Relaxed structures: amorphous Si0.6Nd0.4O1.8 on 4H-SiC

The learned potential PET-MAD made the insulator by melting and quenching. DFT then relaxed each cell, the stacks only partly.

A periodic stack with two interfaces, and hydrogen caps where the channel is cut (C120H24Nd14O75Si141), relaxed in r2SCAN:
374
Lattice="9.2284 5.328 0 -9.2284 5.328 0 0 0 45.7078" pbc="T T T"
Si 0.016 5.296 0.002
Si 3.138 5.261 0.023
Si -1.545 2.636 0.057
Si 6.176 5.35 0.07
Si 1.527 8.002 0.366
C 3.067 1.798 0.484
C 0.017 1.768 0.638
C -4.637 4.431 0.584
C -1.519 4.438 0.639
C 1.561 4.432 0.61
C -7.68 4.452 0.633
C -3.095 7.088 0.568
C -0.013 7.087 0.602
C 3.075 7.076 0.574
C -1.534 9.746 0.617
C 4.647 4.436 0.689
C 6.12 7.116 0.657
Si 3.077 1.78 2.449
Si -3.083 1.784 2.515
Si 0.006 1.776 2.504
Si -4.616 4.44 2.474
Si -1.535 4.438 2.509
Si 1.543 4.427 2.504
Si 4.62 4.431 2.536
Si -7.685 4.45 2.539
Si -3.087 7.104 2.473
Si -0.012 7.099 2.541
Si 3.083 7.097 2.538
Si -1.542 9.763 2.499
C -1.538 0.888 3.142
C 1.538 0.888 3.142
C -6.152 3.552 3.142
C -3.076 3.552 3.142
C 0 3.552 3.142
C 3.076 3.552 3.142
C 6.152 3.552 3.142
C -4.614 6.216 3.142
C -1.538 6.216 3.142
C 1.538 6.216 3.142
C 4.614 6.216 3.142
C 0 8.88 3.142
Si -1.538 0.888 5.036
Si 1.538 0.888 5.036
Si -6.152 3.552 5.036
Si -3.076 3.552 5.036
Si 0 3.552 5.036
Si 3.076 3.552 5.036
Si 6.152 3.552 5.036
Si -4.614 6.216 5.036
Si -1.538 6.216 5.036
Si 1.538 6.216 5.036
Si 4.614 6.216 5.036
Si 0 8.88 5.036
C -3.076 1.776 5.666
C 0 1.776 5.666
C 3.076 1.776 5.666
C -7.69 4.44 5.666
C -4.614 4.44 5.666
C -1.538 4.44 5.666
C 1.538 4.44 5.666
C 4.614 4.44 5.666
C 7.69 4.44 5.666
C -3.076 7.104 5.666
C 0 7.104 5.666
C 3.076 7.104 5.666
Si -3.076 1.776 7.554
Si 0 1.776 7.554
Si 3.076 1.776 7.554
Si -7.69 4.44 7.554
Si -4.614 4.44 7.554
Si -1.538 4.44 7.554
Si 1.538 4.44 7.554
Si 4.614 4.44 7.554
Si 7.69 4.44 7.554
Si -3.076 7.104 7.554
Si 0 7.104 7.554
Si 3.076 7.104 7.554
C 0 0 8.178
C -4.614 2.664 8.178
C -1.538 2.664 8.178
C 1.538 2.664 8.178
C 4.614 2.664 8.178
C -6.152 5.328 8.178
C -3.076 5.328 8.178
C 0 5.328 8.178
C 3.076 5.328 8.178
C 6.152 5.328 8.178
C -1.538 7.992 8.178
C 1.538 7.992 8.178
Si 0 0 10.071
Si -4.614 2.664 10.071
Si -1.538 2.664 10.071
Si 1.538 2.664 10.071
Si 4.614 2.664 10.071
Si -6.152 5.328 10.071
Si -3.076 5.328 10.071
Si 0 5.328 10.071
Si 3.076 5.328 10.071
Si 6.152 5.328 10.071
Si -1.538 7.992 10.071
Si 1.538 7.992 10.071
C -3.076 1.776 10.702
C 0 1.776 10.702
C 3.076 1.776 10.702
C -7.69 4.44 10.702
C -4.614 4.44 10.702
C -1.538 4.44 10.702
C 1.538 4.44 10.702
C 4.614 4.44 10.702
C 7.69 4.44 10.702
C -3.076 7.104 10.702
C 0 7.104 10.702
C 3.076 7.104 10.702
H -3.076 1.776 11.772
H 0 1.776 11.772
H 3.076 1.776 11.772
H -7.69 4.44 11.772
H -4.614 4.44 11.772
H -1.538 4.44 11.772
H 1.538 4.44 11.772
H 4.614 4.44 11.772
H 7.69 4.44 11.772
H -3.076 7.104 11.772
H 0 7.104 11.772
H 3.076 7.104 11.772
H -3.076 1.776 15.632
H 0 1.776 15.632
H 3.076 1.776 15.632
H -7.69 4.44 15.632
H -4.614 4.44 15.632
H -1.538 4.44 15.632
H 1.538 4.44 15.632
H 4.614 4.44 15.632
H 7.69 4.44 15.632
H -3.076 7.104 15.632
H 0 7.104 15.632
H 3.076 7.104 15.632
C -3.076 1.776 16.702
C 0 1.776 16.702
C 3.076 1.776 16.702
C -7.69 4.44 16.702
C -4.614 4.44 16.702
C -1.538 4.44 16.702
C 1.538 4.44 16.702
C 4.614 4.44 16.702
C 7.69 4.44 16.702
C -3.076 7.104 16.702
C 0 7.104 16.702
C 3.076 7.104 16.702
Si 0 0 17.333
Si -4.614 2.664 17.333
Si -1.538 2.664 17.333
Si 1.538 2.664 17.333
Si 4.614 2.664 17.333
Si -6.152 5.328 17.333
Si -3.076 5.328 17.333
Si 0 5.328 17.333
Si 3.076 5.328 17.333
Si 6.152 5.328 17.333
Si -1.538 7.992 17.333
Si 1.538 7.992 17.333
C 0 0 19.227
C -4.614 2.664 19.227
C -1.538 2.664 19.227
C 1.538 2.664 19.227
C 4.614 2.664 19.227
C -6.152 5.328 19.227
C -3.076 5.328 19.227
C 0 5.328 19.227
C 3.076 5.328 19.227
C 6.152 5.328 19.227
C -1.538 7.992 19.227
C 1.538 7.992 19.227
Si -3.076 1.776 19.85
Si 0 1.776 19.85
Si 3.076 1.776 19.85
Si -7.69 4.44 19.85
Si -4.614 4.44 19.85
Si -1.538 4.44 19.85
Si 1.538 4.44 19.85
Si 4.614 4.44 19.85
Si 7.69 4.44 19.85
Si -3.076 7.104 19.85
Si 0 7.104 19.85
Si 3.076 7.104 19.85
C -3.076 1.776 21.738
C 0 1.776 21.738
C 3.076 1.776 21.738
C -7.69 4.44 21.738
C -4.614 4.44 21.738
C -1.538 4.44 21.738
C 1.538 4.44 21.738
C 4.614 4.44 21.738
C 7.69 4.44 21.738
C -3.076 7.104 21.738
C 0 7.104 21.738
C 3.076 7.104 21.738
Si -1.538 0.888 22.369
Si 1.538 0.888 22.369
Si -6.152 3.552 22.369
Si -3.076 3.552 22.369
Si 0 3.552 22.369
Si 3.076 3.552 22.369
Si 6.152 3.552 22.369
Si -4.614 6.216 22.369
Si -1.538 6.216 22.369
Si 1.538 6.216 22.369
Si 4.614 6.216 22.369
Si 0 8.88 22.369
C -1.538 0.888 24.262
C 1.538 0.888 24.262
C -6.152 3.552 24.262
C -3.076 3.552 24.262
C 0 3.552 24.262
C 3.076 3.552 24.262
C 6.152 3.552 24.262
C -4.614 6.216 24.262
C -1.538 6.216 24.262
C 1.538 6.216 24.262
C 4.614 6.216 24.262
C 0 8.88 24.262
Si -0.003 1.779 24.91
Si 3.079 1.779 24.922
Si -7.693 4.447 24.854
Si -4.62 4.441 24.888
Si -1.521 4.448 24.904
Si 1.532 4.431 24.896
Si 4.612 4.44 24.887
Si -3.085 7.104 24.907
Si 0 7.1 24.888
Si 3.08 7.106 24.893
Si 6.153 7.095 24.898
Si -1.536 9.766 24.897
C -7.695 4.467 26.697
C -0.013 1.782 26.823
C 3.082 1.783 26.85
C -4.624 4.437 26.792
C 1.53 4.417 26.769
C -1.5 4.466 26.818
C 4.603 4.457 26.762
C -3.104 7.108 26.818
C 0.008 7.104 26.764
C 3.075 7.115 26.811
C 6.155 7.087 26.799
C -1.535 9.759 26.787
Si 1.516 8.033 27.319
Si -1.541 2.674 27.409
Si -6.179 5.325 27.398
Si -3.073 5.324 27.358
Si 3.047 5.311 27.362
Si 6.154 5.29 27.415
Si 9.223 5.326 27.374
Si -1.531 7.974 27.435
Si 4.624 7.983 27.405
Si 1.528 2.658 27.514
Si 4.599 2.719 27.461
Si 0.076 5.363 27.465
O 1.465 8.254 28.945
O -3.066 5.081 29.036
O 6.118 5.114 29.047
O -9.048 5.231 29.022
O 2.925 5.266 28.983
O -1.567 7.864 29.014
O 1.498 2.616 29.111
O -4.403 2.769 29.078
O -1.742 2.795 29.057
O 4.61 2.962 29.112
O -6.403 5.172 29.057
O 0.33 5.492 29.13
Si 1.458 9.726 29.598
Si -3.056 3.529 29.684
Si 5.297 4.147 30.095
Si 1.728 5.623 30.053
Nd -2.199 6.646 30.744
O 2.205 6.862 30.891
O 4.571 5.201 31.1
O -7.797 4.581 31.201
Nd 1.646 2.029 31.283
O -3.173 3.636 31.255
O 1.641 4.45 31.259
O -3.274 8.541 31.259
O -0.258 7.056 31.722
Nd 4.167 7.441 31.766
O -0.297 1.923 32.603
O -6.061 5.796 32.6
Si -7.146 4.599 32.736
Si 2.12 4.669 32.86
O 7.707 4.798 32.947
O -1.841 5.53 33.033
Si -0.462 6.339 33.105
O 2.623 3.173 33.169
Nd 5.52 4.633 33.201
O 2.625 8.535 33.286
O 5.676 6.968 33.441
Si -0.513 0.563 33.459
O 3.215 5.71 33.463
O 0.759 5.311 33.571
O -8.285 5.177 33.742
Nd -2.178 3.388 33.874
O -0.463 7.476 34.344
O -3.206 7.925 34.485
Nd -5.188 6.456 34.744
O -3.951 4.542 34.907
O -1.015 1.071 34.985
Nd 2.054 7.009 35.089
Si -1.787 7.886 35.229
O -1.521 9.294 36.05
O -1.581 4.123 36.293
Si 8.313 5.475 36.318
O 0.647 5.833 36.37
O -1.85 6.772 36.447
O 3.678 2.56 36.514
O -6.051 4.921 36.561
O -8.613 5.363 36.759
O 3.598 7.34 36.815
Si -0.805 5.421 36.896
Nd -3.984 3.83 36.992
O 7.454 6.159 37.482
Si -7.279 5.017 37.586
O 3.805 4.877 37.706
Si 3.139 3.384 37.77
Si 3.814 6.41 38.123
O 1.616 3.416 38.232
O 1.61 8.951 38.401
O -0.984 5.543 38.515
O 5.307 6.844 38.623
Nd -2.693 7.487 38.552
O -3.798 5.535 38.708
O -6.984 6.042 38.784
Si 6.804 6.279 38.975
O 3.934 2.721 39.138
O 2.771 6.795 39.352
O 6.658 4.723 39.54
O -5.257 3.716 39.569
Si 2.466 8.387 39.663
Si 2.868 1.712 39.892
O -1.723 2.047 39.892
Nd 0.028 3.732 39.855
Si -4.366 4.965 40.118
O -1.878 7.794 40.614
O -5.337 6.107 40.823
O 1.686 2.148 40.864
Si -2.042 9.391 41.011
O -3.273 4.636 41.222
O 1.938 8.618 41.156
O 8.43 4.896 41.466
O 1.486 4.861 41.881
O 5.903 3.849 42.033
O -0.629 3.536 42.071
O 4.642 5.899 42.068
Nd -7.97 5.533 42.333
Nd -2.838 2.627 42.476
Nd 2.653 6.717 42.476
Nd -3.02 6.819 42.634
Si 0.582 4.071 42.991
Si 4.961 4.681 43.199
O 1.317 2.892 43.938
O 4.75 3.034 43.981
O -6.306 5.29 43.957
O -1.529 7.785 44.021
O 4.463 7.91 43.987
O -3.057 5.121 44.064
O 3.414 5.148 44.095
O 0.175 5.277 44.063
O 6.096 5.376 44.145
O 0.044 10.603 44.111
O -1.558 2.546 44.19
Si -4.622 2.676 45.604
Si 1.49 2.682 45.608
Si 4.63 2.718 45.644
Si -6.151 5.322 45.555
Si -1.557 7.976 45.611
Si -3.074 5.272 45.668
Si 9.211 5.326 45.689
